Relaxed structures: Fm-3m TiN(100) on Pm-3m AuZn(100)

9 cells of TiN(100) on 8 of AuZn(100), with [01-1] along [011]; the film is strained by −1.1% and −1.1% in the plane and +0.6% along its normal. The learned potential PET-MAD placed the film on the substrate, for up to three pairs of terminations. DFT then relaxed up to 6 Å on each side of the interface, with the rest of the substrate held and the rest of the film rigid, and the same atoms of each slab alone.

The interface (32 Au, 54 N, 54 Ti and 32 Zn atoms), relaxed in r2SCAN+rVV10:
172
Lattice="6.2797 6.2797 0 -6.2797 6.2797 0 0 0 38.4" pbc="T T F"
Au -0.004 3.137 7.255
Au 3.136 3.137 7.255
Au -3.144 6.277 7.255
Au -0.004 6.277 7.255
Au 3.136 6.277 7.255
Au 6.275 6.277 7.255
Au -0.004 9.417 7.255
Au 3.136 9.417 7.255
Zn 1.567 1.57 8.667
Zn -1.573 4.71 8.667
Zn 1.567 4.71 8.667
Zn 4.707 4.71 8.667
Zn -1.573 7.85 8.667
Zn 1.567 7.85 8.667
Zn 4.707 7.85 8.667
Zn 1.567 10.99 8.667
Au 0.002 0.003 10.323
Au -3.138 3.143 10.323
Au 0.002 3.143 10.323
Au 3.142 3.143 10.323
Au -3.138 6.283 10.323
Au 0.002 6.283 10.323
Au 3.142 6.283 10.323
Au 0.002 9.423 10.323
Zn -1.57 1.573 11.868
Zn 1.57 1.573 11.868
Zn -4.71 4.713 11.868
Zn -1.57 4.713 11.868
Zn 1.57 4.713 11.868
Zn 4.71 4.713 11.868
Zn -1.57 7.852 11.868
Zn 1.57 7.852 11.868
Au -3.14 6.26 13.322
Au 3.139 6.305 13.319
Au -0.017 3.141 13.367
Au 0.012 9.426 13.351
Au 0.011 6.354 13.487
Au -3.131 9.417 13.491
Au 0.016 12.499 13.481
Au 3.08 9.419 13.55
Zn -1.484 4.664 14.946
Zn -1.48 1.62 14.952
Zn 1.418 1.6 14.97
Zn 1.419 4.687 14.957
Zn -1.442 7.978 15.037
Zn -1.45 10.887 15.023
Zn 1.394 8.009 15.138
Zn 1.405 10.856 15.129
Au -3.143 6.289 16.096
Au 3.116 6.292 16.091
Au -0.064 3.153 16.64
Au 3.087 3.161 16.555
Au -0.11 6.683 17.022
Au -0.108 12.224 16.978
Au 2.342 9.439 17.205
Au -0.513 9.457 17.351
Zn -1.77 4.671 17.716
Zn 4.5 7.923 17.715
Zn 1.468 1.547 17.84
Zn 1.46 4.774 17.833
Zn 4.055 5.123 18.269
Zn -2.238 7.494 18.272
Zn -4.196 5.423 18.356
Zn 2.096 7.175 18.362
N 4.167 5.246 20.364
N -4.217 5.254 20.4
N 2.063 7.344 20.404
N -2.114 7.352 20.365
N -0.03 1.07 20.466
N -2.111 3.159 20.457
Ti -0.029 3.16 20.497
N 2.071 3.16 20.465
Ti -2.081 5.225 20.515
N -0.029 5.248 20.466
Ti 2.042 5.209 20.523
Ti -0.034 7.346 20.508
Ti -4.238 7.389 20.522
Ti 4.199 7.374 20.514
Ti -2.098 9.44 20.532
N -0.018 9.439 20.459
Ti 2.064 9.439 20.489
Ti -0.034 11.531 20.511
N -0.029 3.16 22.527
N -2.12 5.255 22.54
N -0.029 7.341 22.525
N 4.16 7.343 22.54
N -2.117 9.44 22.535
N 2.076 9.44 22.518
N -0.029 11.537 22.526
Ti -0.016 1.078 22.597
Ti -2.114 3.158 22.592
Ti 2.054 3.158 22.6
Ti -4.224 5.247 22.587
Ti -0.016 5.244 22.597
Ti 4.166 5.247 22.593
N 2.075 5.254 22.552
N -4.205 7.345 22.552
Ti -2.114 7.354 22.593
Ti 2.055 7.354 22.587
Ti -0.008 9.437 22.588
N -0.027 1.067 24.704
N -2.118 3.16 24.703
Ti -0.024 3.159 24.67
N 2.07 3.16 24.705
N -4.211 5.252 24.695
Ti -2.124 5.257 24.66
N -0.027 5.252 24.704
Ti 2.07 5.258 24.663
N 4.163 5.253 24.696
Ti -4.209 7.341 24.663
N -2.117 7.346 24.696
Ti -0.022 7.347 24.657
N 2.069 7.347 24.695
Ti 4.156 7.342 24.661
Ti -2.115 9.439 24.657
N -0.025 9.44 24.698
Ti 2.067 9.439 24.653
Ti -0.022 11.532 24.656
Ti -0.025 1.067 26.806
Ti -2.118 3.16 26.806
N -0.024 3.159 26.773
Ti 2.068 3.16 26.806
Ti -4.212 5.253 26.806
N -2.117 5.252 26.773
Ti -0.025 5.253 26.806
N 2.069 5.252 26.773
Ti 4.161 5.253 26.806
N -4.21 7.346 26.773
Ti -2.118 7.347 26.806
N -0.024 7.346 26.773
Ti 2.068 7.347 26.806
N 4.163 7.346 26.773
N -2.117 9.439 26.773
Ti -0.025 9.44 26.806
N 2.069 9.439 26.773
N -0.024 11.532 26.773
N -0.026 1.064 28.911
N -2.119 3.157 28.911
Ti -0.027 3.157 28.89
N 2.068 3.157 28.911
N -4.212 5.25 28.911
Ti -2.12 5.251 28.89
N -0.026 5.25 28.911
Ti 2.066 5.251 28.89
N 4.161 5.25 28.911
Ti -4.214 7.344 28.89
N -2.119 7.344 28.911
Ti -0.027 7.344 28.89
N 2.068 7.344 28.911
Ti 4.159 7.344 28.89
Ti -2.12 9.437 28.89
N -0.025 9.437 28.911
Ti 2.066 9.437 28.89
Ti -0.027 11.53 28.89
Ti -0.025 1.064 30.903
Ti -2.118 3.157 30.903
Ti 2.068 3.157 30.903
Ti -4.212 5.25 30.903
Ti -0.025 5.25 30.903
Ti 4.162 5.25 30.903
Ti -2.118 7.343 30.903
Ti 2.068 7.343 30.903
Ti -0.025 9.437 30.903
N -0.025 3.159 31.099
N -2.118 5.252 31.099
N 2.069 5.252 31.099
N -4.211 7.346 31.099
N -0.024 7.346 31.099
N 4.162 7.346 31.099
N -2.118 9.439 31.099
N 2.069 9.439 31.099
N -0.025 11.532 31.099

The strained slab of Fm-3m TiN(100) alone (54 N and 54 Ti atoms), relaxed in r2SCAN+rVV10:
108
Lattice="6.2797 6.2797 0 -6.2797 6.2797 0 0 0 24" pbc="T T F"
N -0.023 1.067 6.661
N -2.116 3.16 6.661
N 2.07 3.16 6.661
N -4.21 5.253 6.661
N -0.023 5.253 6.661
N 4.163 5.253 6.661
N -2.116 7.346 6.661
N 2.07 7.346 6.661
N -0.023 9.44 6.661
Ti -0.023 3.16 6.841
Ti -2.117 5.253 6.841
Ti 2.07 5.253 6.841
Ti -4.21 7.346 6.841
Ti -0.023 7.346 6.841
Ti 4.163 7.346 6.841
Ti -2.117 9.44 6.841
Ti 2.07 9.44 6.841
Ti -0.023 11.533 6.841
N -0.024 3.16 8.817
N -2.116 5.253 8.817
N 2.07 5.253 8.817
N -4.21 7.347 8.817
N -0.023 7.347 8.817
N 4.164 7.347 8.817
N -2.116 9.44 8.817
N 2.07 9.44 8.817
N -0.023 11.533 8.817
Ti -0.023 1.067 8.88
Ti -2.117 3.16 8.88
Ti 2.07 3.16 8.88
Ti -4.21 5.254 8.88
Ti -0.023 5.254 8.88
Ti 4.163 5.254 8.88
Ti -2.117 7.346 8.88
Ti 2.07 7.346 8.88
Ti -0.023 9.44 8.88
Ti -0.023 3.16 10.925
Ti -2.117 5.253 10.925
Ti 2.07 5.253 10.925
Ti -4.21 7.347 10.925
Ti -0.023 7.347 10.925
Ti 4.163 7.347 10.925
Ti -2.117 9.44 10.925
Ti 2.07 9.44 10.925
Ti -0.023 11.533 10.925
N -0.023 1.067 10.978
N -2.116 3.16 10.978
N 2.07 3.16 10.978
N -4.21 5.253 10.978
N -0.023 5.253 10.978
N 4.163 5.253 10.978
N -2.116 7.347 10.978
N 2.07 7.347 10.978
N -0.023 9.44 10.978
N -0.022 3.159 13.047
N -2.116 5.253 13.047
N 2.071 5.253 13.047
N -4.209 7.346 13.047
N -0.022 7.346 13.047
N 4.164 7.346 13.047
N -2.116 9.439 13.047
N 2.071 9.439 13.047
N -0.022 11.533 13.047
Ti -0.023 1.067 13.08
Ti -2.117 3.161 13.08
Ti 2.07 3.161 13.08
Ti -4.21 5.254 13.08
Ti -0.024 5.254 13.08
Ti 4.163 5.254 13.08
Ti -2.117 7.347 13.08
Ti 2.07 7.347 13.08
Ti -0.024 9.44 13.08
N -0.024 1.064 15.186
N -2.117 3.158 15.186
Ti -0.025 3.158 15.164
N 2.069 3.158 15.186
N -4.21 5.251 15.186
Ti -2.119 5.251 15.164
N -0.024 5.251 15.186
Ti 2.068 5.251 15.164
N 4.163 5.251 15.186
Ti -4.212 7.344 15.164
N -2.117 7.344 15.186
Ti -0.025 7.344 15.164
N 2.069 7.344 15.186
Ti 4.161 7.344 15.164
Ti -2.119 9.438 15.164
N -0.024 9.437 15.186
Ti 2.068 9.438 15.164
Ti -0.025 11.531 15.164
Ti -0.023 1.064 17.177
Ti -2.117 3.157 17.177
Ti 2.07 3.157 17.177
Ti -4.21 5.25 17.177
Ti -0.023 5.25 17.177
Ti 4.163 5.25 17.177
Ti -2.117 7.344 17.177
Ti 2.07 7.344 17.177
Ti -0.023 9.437 17.177
N -0.023 3.16 17.373
N -2.116 5.253 17.373
N 2.07 5.253 17.373
N -4.209 7.346 17.373
N -0.023 7.346 17.373
N 4.164 7.346 17.373
N -2.116 9.439 17.373
N 2.07 9.439 17.373
N -0.023 11.533 17.373

The interface (32 Au, 54 N, 54 Ti and 32 Zn atoms), relaxed in r2SCAN+rVV10:
172
Lattice="6.2797 6.2797 0 -6.2797 6.2797 0 0 0 38.4" pbc="T T F"
Zn 1.566 1.569 7.187
Zn -1.574 4.709 7.187
Zn 1.566 4.709 7.187
Zn 4.706 4.709 7.187
Zn -1.574 7.849 7.187
Zn 1.566 7.849 7.187
Zn 4.706 7.849 7.187
Zn 1.566 10.989 7.187
Au -0.003 3.138 8.561
Au 3.137 3.138 8.561
Au -3.143 6.277 8.561
Au -0.003 6.277 8.561
Au 3.137 6.278 8.561
Au 6.277 6.278 8.561
Au -0.003 9.417 8.561
Au 3.137 9.417 8.561
Zn 1.568 1.57 10.175
Zn -1.571 4.709 10.175
Zn 1.568 4.709 10.175
Zn 4.708 4.709 10.175
Zn -1.571 7.849 10.175
Zn 1.568 7.849 10.175
Zn 4.708 7.849 10.175
Zn 1.568 10.989 10.175
Au -0.002 3.137 11.709
Au 3.138 3.137 11.709
Au -3.142 6.277 11.709
Au -0.002 6.277 11.709
Au 3.138 6.277 11.709
Au 6.278 6.277 11.709
Au -0.002 9.417 11.709
Au 3.138 9.417 11.709
Zn -1.573 7.83 13.248
Zn -1.577 10.98 13.249
Zn -1.562 1.579 13.277
Zn 1.546 1.567 13.252
Zn -1.578 4.723 13.281
Zn 1.581 4.715 13.254
Zn 1.578 7.853 13.276
Zn 1.563 10.976 13.28
Au -3.128 3.145 14.817
Au 0.022 3.175 14.819
Au -3.176 6.311 14.818
Au 0.017 6.282 14.807
Au 3.163 6.269 14.816
Au -3.144 9.389 14.785
Au -0.045 9.396 14.814
Au -0.019 12.539 14.808
Zn 1.481 1.558 16.436
Zn 1.601 4.733 16.419
Zn -1.565 7.78 16.442
Zn 1.61 7.878 16.436
Zn 1.566 10.937 16.431
Zn -1.583 10.97 16.425
Zn -1.544 1.623 16.459
Zn -1.609 4.744 16.454
Au -3.161 9.366 17.778
Au -0.042 3.225 17.883
Au -3.226 6.236 17.874
Au 0.047 6.271 17.885
Au 3.177 6.352 17.859
Au 0.024 9.381 17.859
Au -0.03 12.511 17.886
Au -3.121 3.158 17.978
Ti 0.955 1.004 20.513
Ti -1.138 3.105 20.541
N 0.965 3.099 20.516
Ti 3.051 3.101 20.526
Ti -3.229 5.194 20.541
Ti 0.952 5.197 20.505
N 3.048 5.186 20.519
Ti 5.147 5.202 20.5
N -3.228 7.296 20.523
Ti -1.131 7.284 20.511
Ti 3.052 7.292 20.534
N -1.144 9.383 20.526
Ti 0.96 9.383 20.537
N 3.049 9.382 20.468
N -1.148 5.188 20.56
N 0.971 7.301 20.554
N 5.136 7.304 20.557
N 0.969 11.463 20.559
N 0.958 1.01 22.571
N -1.136 3.103 22.588
Ti 0.957 3.104 22.646
N 3.05 3.103 22.599
N -3.23 5.196 22.59
Ti -1.132 5.201 22.638
N 0.957 5.195 22.569
Ti 3.051 5.197 22.642
N 5.143 5.197 22.566
Ti -3.228 7.288 22.646
N -1.135 7.29 22.569
Ti 0.955 7.284 22.639
N 3.051 7.289 22.589
Ti 5.147 7.284 22.637
Ti -1.136 9.385 22.642
N 0.957 9.382 22.59
Ti 0.951 11.478 22.639
Ti 3.05 9.382 22.672
Ti 0.958 1.01 24.728
Ti -1.137 3.103 24.73
Ti 3.05 3.103 24.736
Ti -3.229 5.195 24.73
Ti 0.958 5.195 24.728
Ti 5.143 5.196 24.728
Ti -1.137 7.29 24.728
Ti 3.05 7.29 24.731
Ti 0.959 9.383 24.732
N 0.959 3.103 24.763
N -1.137 5.195 24.764
N 3.05 5.195 24.763
N -3.229 7.291 24.764
N 0.959 7.291 24.763
N 5.143 7.291 24.763
N -1.137 9.383 24.763
N 3.05 9.383 24.766
N 0.958 11.475 24.764
N 0.958 1.009 26.839
N -1.135 3.103 26.839
N 3.052 3.103 26.839
N -3.228 5.196 26.839
N 0.958 5.196 26.839
N 5.145 5.196 26.839
N -1.135 7.289 26.839
N 3.052 7.289 26.839
N 0.958 9.382 26.839
Ti 0.957 3.104 26.872
Ti -1.136 5.197 26.872
Ti 3.051 5.197 26.872
Ti -3.229 7.29 26.872
Ti 0.957 7.29 26.872
Ti 5.144 7.29 26.872
Ti -1.136 9.383 26.872
Ti 3.051 9.383 26.872
Ti 0.957 11.477 26.872
Ti 0.955 1.008 28.956
Ti -1.138 3.101 28.956
N 0.957 3.101 28.978
Ti 3.049 3.101 28.956
Ti -3.231 5.194 28.956
N -1.136 5.194 28.978
Ti 0.955 5.194 28.956
N 3.05 5.194 28.978
Ti 5.142 5.194 28.956
N -3.23 7.287 28.978
Ti -1.138 7.287 28.956
N 0.957 7.287 28.978
Ti 3.049 7.287 28.956
N 5.143 7.287 28.978
N -1.136 9.38 28.978
Ti 0.955 9.381 28.956
N 3.05 9.38 28.978
N 0.957 11.474 28.978
Ti 0.957 3.1 30.97
Ti -1.136 5.194 30.97
Ti 3.051 5.194 30.97
Ti -3.229 7.287 30.97
Ti 0.957 7.287 30.97
Ti 5.144 7.287 30.97
Ti -1.136 9.38 30.97
Ti 3.051 9.38 30.97
Ti 0.957 11.473 30.97
N 0.958 1.009 31.165
N -1.135 3.103 31.165
N 3.051 3.103 31.165
N -3.229 5.196 31.165
N 0.958 5.196 31.165
N 5.144 5.196 31.165
N -1.135 7.289 31.165
N 3.051 7.289 31.165
N 0.958 9.382 31.165
